Relaxed point defects in Cu2BeSiSe4 (I-42m)

Each is one defect in a periodic cell, named by the atoms that it adds and removes. Nearby atoms may have rearranged, and its site needn't be the most stable one. Unless it was free, the lattice is the bulk crystal's, which may come from another functional.

One Se vacancy (Be6Cu12Se23Si6, charge -2), loosely relaxed in r2SCAN:
47
Lattice="2.6557 -7.9672 -5.5887 -2.6557 7.9672 -5.5887 10.6229 0 0" pbc="T T T"
Be 10.603 -0.028 -10.961
Cu 1.979 0.355 -9.888
Se 9.253 -1.358 -9.783
Se 3.853 -1.158 -9.826
Se 6.629 1.332 -9.808
Cu 10.681 -2.597 -8.297
Cu 5.229 -2.526 -8.348
Cu 8 0.065 -8.293
Cu 5.276 2.654 -8.29
Se 9.308 -3.96 -6.889
Se 1.424 -1.254 -6.893
Se 6.661 -1.294 -6.851
Se 3.907 1.294 -6.896
Se 9.375 1.384 -6.863
Se 1.279 3.916 -6.906
Se 4.031 -3.936 -6.833
Se 6.662 3.944 -6.833
Be 7.938 -7.911 -5.58
Si 10.646 -5.344 -5.587
Be 2.674 -2.64 -5.607
Si 0.049 0.005 -5.565
Be 2.617 2.637 -5.566
Si 0.016 5.306 -5.598
Be 8.012 -2.626 -5.527
Si 5.279 0.048 -5.549
Be 8.024 2.637 -5.528
Si 5.269 5.284 -5.515
Si 5.218 -5.358 -5.198
Cu 3.053 -6.003 -4.277
Se 1.506 -4.141 -4.248
Se 6.779 -3.845 -4.18
Se 9.37 -1.381 -4.215
Se 3.984 -1.34 -4.204
Se 1.354 1.338 -4.177
Se 6.651 1.358 -4.197
Se -1.313 3.995 -4.196
Se 3.851 3.994 -4.209
Cu 10.718 -2.792 -2.794
Cu 7.982 -0.053 -2.797
Cu 5.249 2.696 -2.765
Cu 5.306 -2.688 -2.705
Cu 2.708 0.009 -2.693
Cu 0.038 2.697 -2.695
Se 1.278 -1.333 -1.297
Se 6.612 -1.305 -1.263
Se 9.323 1.254 -1.304
Se 3.982 1.394 -1.227

One Cu vacancy (Be6Cu11Se24Si6, charge -1), loosely relaxed in r2SCAN:
47
Lattice="2.6557 -7.9672 -5.5887 -2.6557 7.9672 -5.5887 10.6229 0 0" pbc="T T T"
Se 6.63 1.319 -9.864
Se 3.98 -1.284 -9.845
Se 9.298 -1.285 -9.848
Se 1.254 1.395 -9.847
Cu 5.319 -2.63 -8.401
Cu 10.61 -2.63 -8.375
Cu 2.591 0.054 -8.422
Cu 5.315 2.655 -8.384
Cu 7.988 0.062 -8.33
Se 3.992 -3.962 -6.937
Se 9.27 -3.968 -6.923
Se 1.346 -1.337 -6.908
Se 6.659 -1.325 -6.917
Se 3.953 1.349 -6.917
Se 9.369 1.399 -6.938
Se 1.256 3.911 -6.94
Se 6.673 3.962 -6.917
Be 7.968 -7.966 -5.588
Be 2.685 -7.932 -5.586
Si 5.292 -5.342 -5.587
Si 10.647 -5.283 -5.586
Be 2.628 -2.692 -5.586
Be 7.965 -2.659 -5.589
Si 5.296 0 -5.592
Si 10.598 0.016 -5.604
Be 8.017 2.628 -5.605
Be 2.608 2.684 -5.606
Si 0.028 5.293 -5.604
Si 5.33 5.311 -5.593
Se 1.403 -4.051 -4.257
Se 6.65 -3.976 -4.273
Se 3.981 -1.37 -4.26
Se 9.3 -1.374 -4.26
Se 6.663 1.336 -4.275
Se 3.965 3.973 -4.277
Se 1.349 1.325 -4.246
Se 9.275 3.987 -4.247
Cu 10.687 -2.709 -2.838
Cu 2.668 -0.025 -2.785
Cu 7.964 -0.031 -2.812
Cu 0.001 2.657 -2.793
Cu 5.316 2.656 -2.815
Cu 5.291 -2.716 -2.742
Se 9.29 1.306 -1.352
Se 1.31 -1.322 -1.318
Se 6.62 -1.331 -1.326
Se 4.013 1.311 -1.337

One Be vacancy (Be5Cu12Se24Si6, charge -2), relaxed in r2SCAN:
47
Lattice="2.6557 -7.9672 -5.5887 -2.6557 7.9672 -5.5887 10.6229 0 0" pbc="T T T"
Be 5.31 0.001 -11.176
Se 9.263 -1.351 -9.882
Se 4.005 -1.328 -9.87
Se 6.612 1.331 -9.871
Se 1.359 1.353 -9.882
Cu 5.294 -2.66 -8.376
Cu 10.589 -2.66 -8.437
Cu 2.642 0.019 -8.424
Cu 7.97 -0.022 -8.428
Cu 0.032 2.66 -8.435
Cu 5.322 2.663 -8.374
Se 3.977 -3.964 -6.891
Se 9.242 -3.906 -6.917
Se 1.332 -1.346 -6.939
Se 6.653 -1.324 -6.921
Se 3.966 1.324 -6.922
Se 9.284 1.344 -6.941
Se 1.379 3.909 -6.917
Se 6.643 3.967 -6.89
Si 10.612 -5.303 -5.669
Si 0.008 5.307 -5.671
Be 2.644 -2.661 -5.593
Be 7.976 -2.61 -5.582
Si -0.001 0.002 -5.6
Si 5.31 0 -5.59
Be 2.644 2.611 -5.583
Be 7.977 2.664 -5.593
Si 5.324 -5.299 -5.516
Si 5.298 5.303 -5.515
Se 11.939 -3.96 -4.285
Se 6.704 -3.908 -4.253
Se 3.967 -1.34 -4.256
Se 6.653 1.342 -4.256
Se 3.914 3.913 -4.255
Se -1.316 3.963 -4.286
Se 9.29 -1.326 -4.246
Se 1.331 1.328 -4.244
Cu 5.312 -2.659 -2.77
Cu 10.66 -2.658 -2.759
Cu 2.642 -0.04 -2.756
Cu 7.979 0.041 -2.757
Cu -0.039 2.66 -2.76
Cu 5.306 2.663 -2.771
Se 1.344 -1.351 -1.3
Se 6.624 -1.32 -1.311
Se 3.997 1.322 -1.31
Se 9.275 1.353 -1.301

One Si vacancy (Be6Cu12Se24Si5, charge -4), loosely relaxed in r2SCAN:
47
Lattice="2.6557 -7.9672 -5.5887 -2.6557 7.9672 -5.5887 10.6229 0 0" pbc="T T T"
Se 3.997 -1.311 -9.873
Se 6.624 1.308 -9.871
Se 9.329 -1.284 -9.818
Se 1.292 1.286 -9.815
Cu 5.283 -2.656 -8.364
Cu 5.336 2.657 -8.364
Cu 10.734 -2.617 -8.34
Cu 2.641 -0.076 -8.329
Cu 7.982 0.075 -8.326
Cu -0.111 2.621 -8.335
Se 3.972 -3.998 -6.885
Se 9.282 -3.964 -6.928
Se 1.385 -1.362 -6.861
Se 6.642 -1.355 -6.909
Se 3.98 1.356 -6.91
Se 9.234 1.364 -6.86
Se 1.341 3.965 -6.927
Se 6.648 3.999 -6.887
Be 2.612 -2.616 -5.702
Be 8.006 2.617 -5.702
Si 5.289 -5.347 -5.565
Si 10.636 -5.298 -5.613
Si 5.309 -0.001 -5.591
Si -0.016 5.299 -5.617
Si 5.331 5.346 -5.566
Be 7.993 -2.632 -5.479
Be 2.629 2.631 -5.476
Se 1.356 -3.972 -4.293
Se 9.229 -1.393 -4.315
Se 3.968 -1.34 -4.268
Se 6.651 1.341 -4.271
Se 1.389 1.395 -4.315
Se 9.268 3.974 -4.293
Se 6.632 -4.001 -4.249
Se 3.986 4.002 -4.248
Cu 10.55 -2.64 -2.862
Cu 0.072 2.642 -2.86
Cu 5.296 -2.637 -2.785
Cu 7.995 -0.083 -2.848
Cu 2.624 0.086 -2.847
Cu 5.324 2.638 -2.784
Se 1.306 -1.311 -1.37
Se 9.312 1.312 -1.368
Se 6.613 -1.291 -1.303
Se 4.008 1.292 -1.304
Be -0.001 0.002 -0.012
Be 5.31 0 0

One interstitial Se atom (Be6Cu12Se25Si6, charge -2), loosely relaxed in r2SCAN:
49
Lattice="2.6557 -7.9672 -5.5887 -2.6557 7.9672 -5.5887 10.6229 0 0" pbc="T T T"
Be 10.599 0.027 -11.108
Se 4 -1.126 -9.86
Se 6.59 1.31 -9.885
Se 9.364 -1.332 -9.813
Se 1.291 1.397 -9.827
Cu 10.685 -2.663 -8.413
Cu 7.949 -0.008 -8.432
Cu 5.338 2.704 -8.394
Cu 0 2.808 -8.407
Cu 5.127 -2.506 -8.335
Cu 2.708 0.198 -8.338
Se 6.85 4.174 -7.302
Se 3.916 -4.016 -6.973
Se 1.339 -1.273 -7.041
Se 9.28 1.42 -7.033
Se 1.402 4.125 -7.009
Se 9.275 -3.865 -6.87
Se 6.586 -1.294 -6.93
Se 4.033 1.433 -6.825
Se 4.174 6.362 -6.604
Be 8.174 3.03 -5.879
Be 2.462 -2.774 -5.772
Si 0.008 0.079 -5.729
Si 5.314 -5.305 -5.612
Si 10.546 -5.295 -5.597
Be 7.908 -2.592 -5.615
Be 2.612 2.742 -5.591
Si 0.118 5.467 -5.643
Be 2.791 7.865 -5.623
Si 5.14 -0.185 -5.458
Si 5.593 4.808 -5.362
Se 6.513 2.791 -4.559
Se 3.587 -1.57 -4.427
Se 9.252 -1.17 -4.43
Se 1.31 1.385 -4.357
Se -1.187 4.129 -4.372
Se 6.642 -3.927 -4.29
Se 11.888 -3.942 -4.33
Se 3.65 3.988 -4.121
Se 6.172 0.042 -3.522
Cu 10.711 -2.299 -3.022
Cu 5.436 -2.328 -2.945
Cu 2.613 0.011 -2.905
Cu -0.051 2.657 -2.891
Cu 5.09 2.86 -2.608
Cu 8.297 -0.372 -2.402
Se 1.326 -1.183 -1.307
Se 3.991 1.263 -1.321
Se 9.323 1.381 -1.302

One interstitial Cu atom (Be6Cu13Se24Si6, charge +1), relaxed in r2SCAN:
49
Lattice="2.6557 -7.9672 -5.5887 -2.6557 7.9672 -5.5887 10.6229 0 0" pbc="T T T"
Se 4.022 -1.31 -9.856
Se 9.279 -1.285 -9.86
Se 1.336 1.309 -9.854
Se 6.613 1.306 -9.852
Cu 5.302 -2.643 -8.359
Cu 2.691 0.004 -8.399
Cu 7.928 0 -8.368
Cu 5.292 2.639 -8.392
Cu 0.045 2.667 -8.404
Cu 10.646 -2.633 -8.339
Se 9.314 1.327 -6.97
Se 6.637 3.989 -6.956
Se 3.966 -3.962 -6.909
Se 9.28 -3.965 -6.872
Se 1.369 -1.324 -6.924
Se 6.643 -1.34 -6.9
Se 3.963 1.354 -6.91
Se 1.347 3.97 -6.911
Be 8.036 2.586 -5.654
Be 2.685 -7.951 -5.59
Si 5.311 -5.301 -5.591
Si 10.638 -5.323 -5.561
Be 2.652 -2.66 -5.594
Be 7.944 -2.637 -5.564
Si 0.001 -0.006 -5.595
Si 5.277 -0.009 -5.597
Be 2.635 2.638 -5.598
Si 0.021 5.335 -5.605
Si 5.256 5.366 -5.649
Se 1.358 -3.969 -4.258
Se 6.65 -3.964 -4.258
Se 3.943 -1.343 -4.265
Se 9.286 -1.347 -4.262
Se 6.682 1.312 -4.264
Se 1.324 1.351 -4.27
Se -1.304 3.941 -4.267
Se 3.938 4 -4.274
Cu 6.697 3.928 -4.249
Cu 5.279 -2.666 -2.817
Cu 10.653 -2.643 -2.801
Cu 2.62 -0.002 -2.817
Cu 8.01 -0.006 -2.776
Cu 0.015 2.638 -2.758
Cu 5.282 2.647 -2.744
Se 6.575 -1.279 -1.381
Se 1.31 -1.308 -1.318
Se 3.966 1.298 -1.339
Se 9.318 1.312 -1.31
Be 5.299 0.017 -0.014

One interstitial Be atom (Be7Cu12Se24Si6, charge +2), relaxed in r2SCAN:
49
Lattice="2.6557 -7.9672 -5.5887 -2.6557 7.9672 -5.5887 10.6229 0 0" pbc="T T T"
Se 9.274 -1.347 -9.941
Se 4.033 -1.309 -9.832
Se 1.355 1.333 -9.839
Se 6.644 1.267 -9.837
Be 7.977 -2.668 -8.481
Cu 10.455 -2.686 -8.386
Cu 5.489 -2.616 -8.388
Cu 7.957 -0.168 -8.357
Cu 2.664 -0.034 -8.37
Cu 0.008 2.639 -8.36
Cu 5.321 2.612 -8.407
Se 4.015 -3.941 -6.962
Se 1.301 -1.364 -6.96
Se 6.683 3.942 -6.994
Se 9.259 1.315 -6.942
Se 3.945 1.361 -6.92
Se 1.327 3.981 -6.899
Se 9.248 -3.936 -6.788
Se 6.682 -1.364 -6.784
Si 5.311 5.314 -5.795
Be 2.82 -7.845 -5.667
Be 2.657 -2.655 -5.654
Be 2.487 2.532 -5.67
Si 5.328 -5.29 -5.605
Si 10.602 -0.021 -5.606
Be 7.975 2.65 -5.608
Si 10.71 -5.382 -5.513
Si 5.224 0.072 -5.512
Si -0.002 5.312 -5.54
Be 7.964 -2.651 -5.422
Se 1.386 -3.967 -4.265
Se 3.924 -1.343 -4.263
Se 1.299 1.322 -4.252
Se 4.009 4.007 -4.35
Se 6.639 -3.989 -4.213
Se 9.295 -1.32 -4.21
Se 6.635 1.393 -4.248
Se 9.244 3.965 -4.241
Cu 5.269 -2.659 -2.813
Cu 10.666 -2.652 -2.812
Cu 2.646 0.019 -2.773
Cu 7.96 0.048 -2.818
Cu -0.003 2.693 -2.782
Cu 5.322 2.815 -2.765
Se 6.595 -1.283 -1.408
Se 4.017 1.34 -1.35
Se 1.328 -1.322 -1.31
Se 9.335 1.302 -1.334
Be 5.304 0.007 -0.019

One interstitial Si atom (Be6Cu12Se24Si7, charge +2), relaxed in r2SCAN:
49
Lattice="2.6557 -7.9672 -5.5887 -2.6557 7.9672 -5.5887 10.6229 0 0" pbc="T T T"
Se 4.013 -1.278 -9.864
Se 9.309 -1.194 -9.868
Se 1.342 1.313 -9.859
Se 6.629 1.306 -9.86
Cu 5.259 -2.641 -8.377
Cu 2.671 0.004 -8.389
Cu 7.951 0.031 -8.354
Cu 5.284 2.63 -8.433
Cu 0.041 2.661 -8.416
Cu 10.642 -2.578 -8.344
Se 6.657 3.965 -7.031
Se 3.968 -3.959 -6.902
Se 1.372 -1.326 -6.901
Se 6.622 -1.329 -6.94
Se 3.95 1.365 -6.928
Se 9.31 1.354 -6.942
Se 1.35 3.983 -6.945
Se 9.267 -3.95 -6.849
Be 7.995 2.628 -5.662
Be 2.726 -7.917 -5.615
Si 10.681 -5.365 -5.562
Si 5.316 -5.299 -5.591
Be 2.649 -2.675 -5.586
Be 7.883 -2.577 -5.559
Si 5.221 -0.042 -5.627
Si 10.61 -0.001 -5.592
Be 2.591 2.619 -5.626
Si 5.333 5.283 -5.612
Si 0.057 5.376 -5.641
Se 1.356 -3.982 -4.27
Se 6.654 -3.953 -4.276
Se 3.924 -1.349 -4.262
Se 9.268 -1.342 -4.27
Se 6.66 1.233 -4.267
Se 1.327 1.339 -4.277
Se -1.24 3.968 -4.259
Se 3.854 3.966 -4.266
Si 6.71 3.918 -3.99
Cu 5.311 -2.64 -2.829
Cu 10.655 -2.638 -2.842
Cu 2.625 0.011 -2.808
Cu 0.058 2.631 -2.757
Cu 5.258 2.625 -2.751
Cu 7.985 -0.063 -2.741
Se 9.328 1.302 -1.353
Se 1.305 -1.307 -1.342
Se 6.606 -1.336 -1.316
Se 3.981 1.284 -1.319
Be 5.333 0.003 -0.007

Se in place of one Cu atom (Be6Cu11Se25Si6, charge +1), loosely relaxed in r2SCAN:
48
Lattice="2.6557 -7.9672 -5.5887 -2.6557 7.9672 -5.5887 10.6229 0 0" pbc="T T T"
Be 5.31 -0.024 -11.154
Se 1.437 1.149 -10.081
Se 3.962 -1.264 -9.784
Se 9.282 -1.305 -9.842
Se 6.618 1.274 -9.815
Se 0.327 2.98 -9.031
Cu 5.324 -2.596 -8.367
Cu 10.575 -2.627 -8.361
Cu 5.313 2.646 -8.381
Cu 2.654 0.092 -8.333
Cu 8.038 0.056 -8.29
Se 3.972 -3.966 -6.96
Se 9.239 -3.963 -6.922
Se 1.302 -1.277 -6.948
Se 6.676 -1.32 -6.9
Se 3.972 1.379 -6.854
Se 6.646 3.925 -6.865
Se 9.305 1.364 -6.78
Se 1.434 4.048 -6.678
Si 10.505 -5.407 -5.668
Si 5.404 -5.274 -5.705
Be 2.692 -2.553 -5.716
Be 7.938 -2.665 -5.563
Si 5.313 -0.009 -5.569
Si 5.294 5.283 -5.559
Si 10.591 0.005 -5.524
Be 2.666 2.611 -5.456
Be 7.96 2.617 -5.521
Si -0.033 5.302 -5.477
Se 11.801 -3.816 -4.498
Se 3.964 -1.375 -4.275
Se 6.64 -3.981 -4.241
Se 9.276 -1.413 -4.22
Se 1.343 1.297 -4.175
Se 6.66 1.294 -4.23
Se 3.965 3.973 -4.191
Se 9.236 3.97 -4.183
Cu 5.294 -2.654 -2.766
Cu 10.602 -2.726 -2.751
Cu 7.95 -0.074 -2.788
Cu 2.693 -0.048 -2.763
Cu -0.016 2.645 -2.788
Cu 5.356 2.648 -2.829
Se 4.068 1.292 -1.371
Se 9.285 1.289 -1.353
Se 1.328 -1.373 -1.33
Se 6.616 -1.336 -1.292
Be 10.516 -0.132 -0.097

Cu in place of one Be atom (Be5Cu13Se24Si6, charge -1), relaxed in r2SCAN:
48
Lattice="2.6557 -7.9672 -5.5887 -2.6557 7.9672 -5.5887 10.6229 0 0" pbc="T T T"
Be 5.313 0.002 -11.173
Se 4 -1.319 -9.875
Se 6.626 1.319 -9.87
Se 9.232 -1.387 -9.782
Se 1.385 1.376 -9.784
Cu 5.281 -2.664 -8.386
Cu 10.627 -2.692 -8.383
Cu 2.699 -0.007 -8.376
Cu 7.924 0.002 -8.376
Cu -0.003 2.689 -8.384
Cu 5.339 2.664 -8.382
Se 3.976 -3.972 -6.891
Se 9.238 -3.936 -6.917
Se 1.346 -1.343 -6.932
Se 6.632 -1.348 -6.915
Se 3.988 1.344 -6.914
Se 9.277 1.342 -6.932
Se 1.382 3.938 -6.915
Se 6.648 3.976 -6.893
Si 10.603 -5.305 -5.652
Be 2.648 -2.664 -5.595
Be 7.976 -2.621 -5.59
Si 5.312 -0.001 -5.59
Si 10.621 -0.003 -5.599
Be 2.648 2.621 -5.59
Be 7.971 2.663 -5.598
Si 0.016 5.306 -5.648
Si 5.332 -5.295 -5.534
Si 5.287 5.291 -5.534
Se 1.33 -3.987 -4.295
Se 6.705 -3.924 -4.26
Se 3.984 -1.36 -4.271
Se 9.28 -1.331 -4.251
Se 1.341 1.33 -4.255
Se 6.638 1.36 -4.271
Se 3.917 3.923 -4.258
Se 9.289 3.983 -4.296
Cu 5.333 -2.658 -2.779
Cu 10.623 -2.699 -2.808
Cu 2.706 -0.001 -2.808
Cu 7.913 0 -2.808
Cu 0.004 2.702 -2.811
Cu 5.289 2.657 -2.779
Se 1.385 -1.379 -1.41
Se 9.234 1.383 -1.417
Se 6.626 -1.319 -1.302
Se 3.996 1.317 -1.303
Cu 10.609 -0.002 -0.006

Cu in place of one Si atom (Be6Cu13Se24Si5, charge -3), relaxed in r2SCAN:
48
Lattice="2.6557 -7.9672 -5.5887 -2.6557 7.9672 -5.5887 10.6229 0 0" pbc="T T T"
Be 5.313 -0.002 -11.173
Se 4.004 -1.319 -9.87
Se 6.622 1.314 -9.869
Se 9.319 -1.291 -9.833
Se 1.301 1.288 -9.835
Cu 5.303 -2.654 -8.364
Cu 10.673 -2.655 -8.383
Cu 2.642 -0.056 -8.362
Cu 7.975 0.048 -8.356
Cu 5.32 2.646 -8.362
Cu -0.048 2.654 -8.379
Se 3.982 -3.985 -6.889
Se 9.278 -3.954 -6.915
Se 1.4 -1.413 -6.932
Se 6.656 -1.345 -6.906
Se 3.963 1.336 -6.909
Se 9.223 1.406 -6.934
Se 1.346 3.954 -6.912
Se 6.641 3.981 -6.89
Be 2.625 -2.628 -5.677
Be 7.995 2.62 -5.68
Si 5.302 -5.336 -5.572
Si 10.634 -5.296 -5.609
Cu 0 -0.002 -5.571
Si 5.312 -0.001 -5.588
Si -0.013 5.293 -5.605
Si 5.323 5.332 -5.573
Be 7.979 -2.639 -5.499
Be 2.644 2.633 -5.499
Se 1.349 -3.954 -4.292
Se 3.963 -1.344 -4.275
Se 6.661 1.341 -4.271
Se 9.27 3.947 -4.293
Se 6.635 -3.995 -4.242
Se 9.198 -1.418 -4.245
Se 1.424 1.414 -4.244
Se 3.987 3.99 -4.246
Cu 10.573 -2.66 -2.822
Cu 5.284 -2.649 -2.785
Cu 7.954 -0.057 -2.809
Cu 2.67 0.052 -2.811
Cu 5.338 2.646 -2.784
Cu 0.048 2.658 -2.822
Se 1.317 -1.315 -1.362
Se 9.308 1.309 -1.359
Se 6.598 -1.31 -1.3
Se 4.024 1.303 -1.301
Be 0.001 -0.004 -0.014

Be in place of one Si atom (Be7Cu12Se24Si5, charge -2), relaxed in r2SCAN:
48
Lattice="2.6557 -7.9672 -5.5887 -2.6557 7.9672 -5.5887 10.6229 0 0" pbc="T T T"
Se 4 -1.315 -9.861
Se 6.626 1.309 -9.86
Se 9.308 -1.306 -9.834
Se 1.313 1.301 -9.836
Cu 5.296 -2.66 -8.37
Cu 10.665 -2.635 -8.356
Cu -0.039 2.633 -8.355
Cu 5.327 2.652 -8.368
Cu 2.634 -0.056 -8.349
Cu 7.99 0.051 -8.345
Se 3.96 -3.973 -6.895
Se 9.278 -3.969 -6.917
Se 1.319 -1.327 -6.862
Se 6.653 -1.345 -6.917
Se 3.968 1.338 -6.916
Se 9.305 1.324 -6.862
Se 1.345 3.969 -6.916
Se 6.662 3.969 -6.898
Si 5.305 -5.312 -5.577
Si 10.632 -5.307 -5.604
Be 2.601 -2.611 -5.64
Si 5.313 -0.001 -5.59
Be 10.623 -0.003 -5.599
Be 8.019 2.604 -5.643
Si -0.012 5.302 -5.599
Si 5.319 5.309 -5.578
Be 8.012 -2.61 -5.536
Be 2.61 2.606 -5.535
Se 1.346 -3.977 -4.268
Se 6.659 -3.973 -4.253
Se 3.969 -1.343 -4.263
Se 9.299 -1.327 -4.32
Se 1.322 1.323 -4.322
Se 6.655 1.339 -4.259
Se 3.964 3.968 -4.255
Se 9.273 3.969 -4.269
Cu 5.309 -2.647 -2.784
Cu 10.572 -2.647 -2.832
Cu 2.619 0.036 -2.828
Cu 8.002 -0.042 -2.825
Cu 0.051 2.645 -2.833
Cu 5.312 2.643 -2.782
Se 1.303 -1.321 -1.347
Se 6.632 -1.306 -1.317
Se 3.988 1.299 -1.318
Se 9.322 1.316 -1.348
Be 5.312 -0.001 -0.001
Be 10.622 -0.003 -0.004

Si in place of one Se atom (Be6Cu12Se23Si7, charge -2), relaxed in r2SCAN:
48
Lattice="2.6557 -7.9672 -5.5887 -2.6557 7.9672 -5.5887 10.6229 0 0" pbc="T T T"
Se 4.055 -1.314 -9.854
Se 9.311 -1.331 -9.89
Se 6.634 1.314 -9.869
Si 1.219 1.228 -9.718
Cu 2.633 0.029 -8.466
Cu 0.019 2.651 -8.472
Cu 5.316 -2.668 -8.354
Cu 10.657 -2.628 -8.4
Cu 8.015 0.016 -8.4
Cu 5.278 2.664 -8.412
Se 1.314 3.957 -6.955
Se 9.294 -3.95 -6.946
Se 3.983 -3.947 -6.892
Se 1.373 -1.339 -6.904
Se 6.68 -1.319 -6.931
Se 3.954 1.311 -6.947
Se 9.279 1.378 -6.9
Se 6.639 3.939 -6.907
Be 2.706 -7.915 -5.563
Si 10.633 -5.307 -5.617
Be 2.666 -2.679 -5.605
Be 7.963 -2.663 -5.596
Si 0.008 0.006 -5.61
Si 5.316 0.017 -5.596
Be 2.631 2.637 -5.638
Be 7.984 2.658 -5.57
Si 0.037 5.344 -5.609
Si 5.295 5.289 -5.577
Si 5.168 -5.458 -5.422
Se 6.676 -3.952 -4.313
Se 11.923 -3.941 -4.273
Se 3.981 -1.347 -4.269
Se 9.277 -1.334 -4.278
Se 1.348 1.343 -4.261
Se 3.935 3.933 -4.279
Se -1.316 3.983 -4.275
Se 6.665 1.359 -4.249
Cu 5.342 -2.685 -2.815
Cu 10.596 -2.663 -2.766
Cu 2.696 0.009 -2.778
Cu 7.955 -0.011 -2.8
Cu 0.025 2.689 -2.766
Cu 5.292 2.66 -2.785
Se 1.316 -1.317 -1.35
Se 9.303 1.307 -1.357
Se 6.623 -1.328 -1.327
Se 4.015 1.327 -1.313
Be 5.296 0.021 -0.029

Si in place of one Cu atom (Be6Cu11Se24Si7, charge +3), loosely relaxed in r2SCAN:
48
Lattice="2.6557 -7.9672 -5.5887 -2.6557 7.9672 -5.5887 10.6229 0 0" pbc="T T T"
Se 3.973 -1.334 -9.857
Se 9.287 -1.363 -9.835
Se 1.303 1.329 -9.75
Se 6.575 1.281 -9.836
Cu 10.609 -2.719 -8.397
Cu 5.323 -2.64 -8.373
Cu 7.939 -0.021 -8.425
Si -0.002 2.656 -8.37
Cu 5.319 2.655 -8.369
Cu 2.637 -0.062 -8.332
Se 9.278 1.329 -7.005
Se 1.347 3.978 -7.009
Se 3.964 -3.954 -6.908
Se 9.299 -4 -6.897
Se 1.35 -1.441 -6.901
Se 6.693 -1.35 -6.917
Se 3.996 1.308 -6.945
Se 6.635 4.006 -6.943
Si 10.555 -5.424 -5.614
Si 5.385 -5.2 -5.618
Be 8.002 -2.652 -5.598
Be 2.786 -2.599 -5.575
Si 0.106 -0.058 -5.561
Si 5.354 0 -5.6
Be 2.738 2.556 -5.591
Be 7.887 2.756 -5.587
Si 5.268 5.307 -5.601
Si -0.103 5.365 -5.562
Be 7.839 7.911 -5.577
Se 9.307 -1.325 -4.272
Se 6.697 1.349 -4.284
Se 1.345 1.375 -4.278
Se 9.283 3.934 -4.275
Se 3.929 3.958 -4.282
Se 1.358 -3.982 -4.163
Se 6.707 -3.942 -4.245
Se 3.994 -1.297 -4.241
Cu 5.346 -2.637 -2.835
Cu 7.962 -0.018 -2.787
Cu 2.672 0.062 -2.807
Cu 0.006 2.655 -2.771
Cu 5.314 2.655 -2.828
Cu 10.644 -2.593 -2.747
Se 6.591 -1.303 -1.329
Se 1.307 -1.217 -1.312
Se 3.985 1.342 -1.311
Se 9.319 1.298 -1.322
Be 5.276 -0.007 -0.01

Si in place of one Be atom (Be5Cu12Se24Si7, charge +2), loosely relaxed in r2SCAN:
48
Lattice="2.6557 -7.9672 -5.5887 -2.6557 7.9672 -5.5887 10.6229 0 0" pbc="T T T"
Se 3.997 -1.306 -9.849
Se 9.29 -1.335 -9.79
Se 1.334 1.335 -9.788
Se 6.623 1.305 -9.848
Cu 5.297 -2.659 -8.389
Cu 2.679 -0.018 -8.352
Cu 7.939 0.014 -8.352
Cu 5.321 2.657 -8.387
Cu 10.654 -2.66 -8.349
Cu -0.035 2.659 -8.349
Se 3.957 -3.96 -6.916
Se 9.271 -3.976 -6.932
Se 6.641 -1.358 -6.923
Se 1.353 -1.339 -6.906
Se 9.266 1.336 -6.908
Se 3.98 1.354 -6.923
Se 1.352 3.974 -6.933
Se 6.663 3.958 -6.916
Si 5.358 -5.262 -5.644
Be 2.66 -2.637 -5.581
Be 7.962 -2.644 -5.604
Si 0 0.001 -5.597
Si 5.311 -0.002 -5.594
Be 2.66 2.641 -5.605
Be 7.962 2.636 -5.582
Si 5.264 5.261 -5.643
Si 10.581 -5.266 -5.539
Si 0.041 5.264 -5.542
Se 6.663 -3.968 -4.263
Se 3.974 -1.349 -4.261
Se 9.272 -1.343 -4.284
Se 1.35 1.343 -4.282
Se 6.648 1.347 -4.263
Se 3.957 3.966 -4.263
Se 1.352 -3.961 -4.249
Se 9.268 3.962 -4.249
Cu 10.573 -2.663 -2.818
Cu 5.327 -2.646 -2.803
Cu 2.682 0.034 -2.831
Cu 7.94 -0.035 -2.832
Cu 5.295 2.645 -2.803
Cu 0.046 2.666 -2.821
Se 1.334 -1.334 -1.398
Se 9.286 1.334 -1.399
Se 6.621 -1.304 -1.329
Se 4.002 1.303 -1.329
Si -0.001 0.001 -0.001
Be 5.311 0 -0.002
